Relaxed structures: Fm-3m Al(110) on I41/amd YVO4(100)

8 cells of Al(110) on 2 of YVO4(100), with [1-12] along [01-1]; the film is strained by +3.4% and −3.5% in the plane and +0.6% along its normal. The learned potential PET-MAD placed the film on the substrate, for up to three pairs of terminations. DFT then relaxed up to 6 Å on each side of the interface, with the rest of the substrate held and the rest of the film rigid, and the same atoms of each slab alone.

The interface (Al72O96V24Y24), relaxed in r2SCAN+rVV10:
216
Lattice="6.2837 7.1039 0 -6.2837 7.1039 0 0 0 48" pbc="T T F"
O -1.164 3.547 7.304
O -0.403 7.105 7.306
O 5.881 7.105 7.306
O -1.164 10.651 7.304
O 1.136 2.249 8.438
O 1.136 4.85 8.433
O -2.7 5.8 8.437
O 3.584 5.801 8.437
O -2.703 8.401 8.439
O 3.581 8.401 8.439
O 1.136 9.353 8.438
O 1.136 11.954 8.433
V -0.008 3.55 8.491
V -1.558 7.101 8.493
V 4.726 7.101 8.493
V -0.008 10.654 8.491
Y -3.102 3.548 8.63
Y -4.75 7.101 8.629
Y 1.534 7.101 8.629
Y -3.102 10.652 8.63
O -1.067 3.552 9.869
O -0.499 7.098 9.87
O 5.785 7.098 9.87
O -1.067 10.656 9.869
O 2.678 3.552 10.806
O -4.245 7.1 10.808
O 2.038 7.1 10.808
O 2.678 10.656 10.806
O 0.488 2.243 12.121
Y -1.556 3.552 12.093
V 1.575 3.552 12.117
O 0.484 4.859 12.123
O -2.056 5.795 12.126
O 4.228 5.795 12.126
V -3.144 7.104 12.118
Y -0.011 7.103 12.095
V 3.14 7.104 12.118
Y 6.272 7.103 12.095
O -2.055 8.412 12.121
O 4.229 8.412 12.121
O 0.488 9.347 12.121
Y -1.556 10.656 12.093
V 1.575 10.656 12.117
O 0.484 11.963 12.123
O 2.665 3.552 13.423
O -4.236 7.104 13.423
O 2.048 7.104 13.423
O 2.665 10.656 13.423
O -1.094 3.552 14.348
O -0.477 7.104 14.348
O 5.807 7.104 14.348
O -1.094 10.656 14.348
O 1.094 2.239 15.662
Y -3.142 3.552 15.662
V 0 3.552 15.662
Y 3.142 3.552 15.662
O 1.094 4.865 15.662
O -2.665 5.79 15.662
O 3.618 5.79 15.662
Y -4.713 7.104 15.662
V -1.571 7.104 15.662
Y 1.571 7.104 15.662
V 4.713 7.104 15.662
O -2.665 8.417 15.662
O 3.618 8.417 15.662
O 1.094 9.342 15.662
V 0 10.656 15.662
O 1.094 11.969 15.662
O -1.094 3.552 16.975
O -0.477 7.104 16.975
O 5.807 7.104 16.975
O -1.094 10.656 16.975
O 2.665 3.552 17.9
O -4.236 7.104 17.9
O 2.048 7.104 17.9
O 2.665 10.656 17.9
Y 0 0 19.213
O 0.477 2.239 19.213
Y -1.571 3.552 19.213
V 1.571 3.552 19.213
O 0.477 4.865 19.213
O -2.048 5.79 19.213
O 4.236 5.79 19.213
V -3.142 7.104 19.213
Y 0 7.104 19.213
V 3.142 7.104 19.213
O -2.048 8.417 19.213
O 4.236 8.417 19.213
O 0.477 9.342 19.213
Y -1.571 10.656 19.213
V 1.571 10.656 19.213
O 0.477 11.969 19.213
O 2.665 3.552 20.527
O -4.236 7.104 20.527
O 2.048 7.104 20.527
O 2.665 10.656 20.527
O -1.094 3.552 21.452
O -0.477 7.104 21.452
O 5.807 7.104 21.452
O -1.094 10.656 21.452
Y -3.139 3.553 22.746
Y 1.569 7.106 22.746
O 1.099 2.243 22.767
V 0.002 3.549 22.762
Y 3.132 3.552 22.765
O 1.091 4.863 22.784
O -2.661 5.797 22.785
O 3.62 5.793 22.777
Y -4.703 7.107 22.764
V -1.572 7.11 22.762
V 4.712 7.105 22.754
O -2.669 8.416 22.766
O 3.619 8.414 22.764
O 1.095 9.349 22.765
V 0.002 10.658 22.753
O 1.093 11.97 22.775
O -1.088 3.529 24.088
O -0.483 7.134 24.088
O 5.823 7.114 24.066
O -1.109 10.651 24.066
O 2.027 7.127 25.002
O 2.686 10.647 25.002
O 2.681 3.537 25.056
O -4.25 7.132 25.055
Y 0.01 0.012 26.232
Y -1.578 10.661 26.231
Y -1.543 3.556 26.27
O 0.456 4.89 26.268
O -2.025 5.782 26.271
O 4.289 5.845 26.322
Y -0.025 7.116 26.27
V 3.181 7.153 26.255
O 4.315 8.444 26.296
O 0.402 9.333 26.299
V 1.534 10.624 26.257
O 0.427 11.932 26.322
V 1.603 3.632 26.389
V -3.171 7.041 26.388
O 0.562 2.257 26.48
O -2.13 8.415 26.477
O 2.098 7.223 27.64
O 2.621 10.558 27.64
O 2.798 3.94 27.669
O -4.366 6.738 27.67
Al 3.351 4.672 29.273
Al -4.908 6.015 29.28
Al 2.598 7.481 29.377
Al 2.13 10.312 29.38
Al -0.442 4.035 29.53
Al -1.111 6.657 29.53
Al 0.321 1.457 29.553
Al -1.871 9.237 29.552
Al 5.014 6.609 30.465
Al -0.285 11.186 30.474
Al -2.758 4.934 30.842
Al 1.206 5.758 30.843
Al 0.485 8.518 30.765
Al 4.247 9.278 30.763
Al 1.964 3.096 30.895
Al -3.515 7.596 30.894
Al 3.644 4.878 32.213
Al 1.091 12.92 32.215
Al 0.311 1.333 32.287
Al -0.423 4.002 32.289
Al -1.129 6.691 32.289
Al 2.79 7.529 32.271
Al -1.862 9.36 32.286
Al 1.945 10.267 32.272
Al -1.965 2.241 33.668
Al 1.984 3.124 33.661
Al -2.748 4.916 33.665
Al 1.198 5.777 33.665
Al 5.111 6.672 33.675
Al -3.535 7.57 33.661
Al 0.415 8.451 33.667
Al -0.378 11.125 33.674
Al 0.403 1.351 35.129
Al -0.382 4.014 35.129
Al 3.545 4.902 35.129
Al -5.095 5.79 35.129
Al -1.168 6.678 35.129
Al 2.759 7.566 35.129
Al -1.953 9.342 35.129
Al 1.974 10.23 35.129
Al -1.955 2.237 36.572
Al 1.973 3.125 36.572
Al -2.74 4.901 36.572
Al 1.187 5.789 36.572
Al 5.114 6.677 36.572
Al -3.526 7.565 36.572
Al 0.402 8.453 36.572
Al -0.384 11.117 36.572
Al 0.404 1.349 37.947
Al -0.382 4.013 37.947
Al 3.546 4.901 37.947
Al -5.094 5.789 37.947
Al -1.167 6.677 37.947
Al 2.76 7.565 37.947
Al -1.953 9.341 37.947
Al 1.975 10.229 37.947
Al -1.95 2.235 39.423
Al 1.977 3.123 39.423
Al -2.736 4.899 39.423
Al 1.191 5.787 39.423
Al 5.119 6.675 39.423
Al -3.521 7.563 39.423
Al 0.406 8.451 39.423
Al -0.38 11.115 39.423
Al 0.41 1.347 40.748
Al -0.375 4.011 40.748
Al 3.552 4.899 40.748
Al -5.088 5.787 40.748
Al -1.161 6.675 40.748
Al 2.766 7.563 40.748
Al -1.946 9.339 40.748
Al 1.981 10.227 40.748

The strained slab of Fm-3m Al(110) alone (Al72), relaxed in r2SCAN+rVV10:
72
Lattice="6.2837 7.1039 0 -6.2837 7.1039 0 0 0 25.6" pbc="T T F"
Al 0.408 1.358 7.107
Al -0.378 4.022 7.107
Al 3.55 4.91 7.107
Al -5.09 5.798 7.107
Al -1.163 6.686 7.107
Al 2.764 7.574 7.107
Al -1.949 9.35 7.107
Al 1.979 10.238 7.107
Al -1.948 2.246 8.433
Al 1.979 3.134 8.433
Al -2.734 4.91 8.433
Al 1.193 5.798 8.433
Al 5.121 6.686 8.433
Al -3.519 7.574 8.433
Al 0.408 8.462 8.433
Al -0.377 11.126 8.433
Al 0.408 1.358 9.917
Al -0.378 4.022 9.917
Al 3.55 4.91 9.917
Al -5.091 5.798 9.917
Al -1.163 6.686 9.917
Al 2.764 7.574 9.917
Al -1.949 9.35 9.917
Al 1.979 10.238 9.917
Al -1.949 2.246 11.309
Al 1.978 3.134 11.309
Al -2.734 4.91 11.309
Al 1.193 5.798 11.309
Al 5.12 6.686 11.309
Al -3.52 7.574 11.309
Al 0.408 8.462 11.309
Al -0.378 11.126 11.309
Al 0.407 1.358 12.791
Al -0.378 4.022 12.791
Al 3.549 4.91 12.791
Al -5.091 5.798 12.791
Al -1.164 6.686 12.791
Al 2.763 7.574 12.791
Al -1.949 9.35 12.791
Al 1.978 10.238 12.791
Al -1.951 2.244 14.235
Al 1.977 3.132 14.235
Al -2.736 4.908 14.235
Al 1.191 5.796 14.235
Al 5.118 6.684 14.235
Al -3.522 7.572 14.235
Al 0.406 8.46 14.235
Al -0.38 11.124 14.235
Al 0.408 1.357 15.61
Al -0.378 4.021 15.61
Al 3.55 4.909 15.61
Al -5.09 5.797 15.61
Al -1.163 6.685 15.61
Al 2.764 7.572 15.61
Al -1.949 9.348 15.61
Al 1.979 10.236 15.61
Al -1.946 2.242 17.085
Al 1.981 3.13 17.085
Al -2.732 4.906 17.085
Al 1.195 5.794 17.085
Al 5.123 6.682 17.085
Al -3.517 7.57 17.085
Al 0.41 8.458 17.085
Al -0.376 11.122 17.085
Al 0.414 1.355 18.41
Al -0.371 4.019 18.41
Al 3.556 4.907 18.41
Al -5.084 5.795 18.41
Al -1.157 6.682 18.41
Al 2.77 7.57 18.41
Al -1.942 9.347 18.41
Al 1.985 10.234 18.41
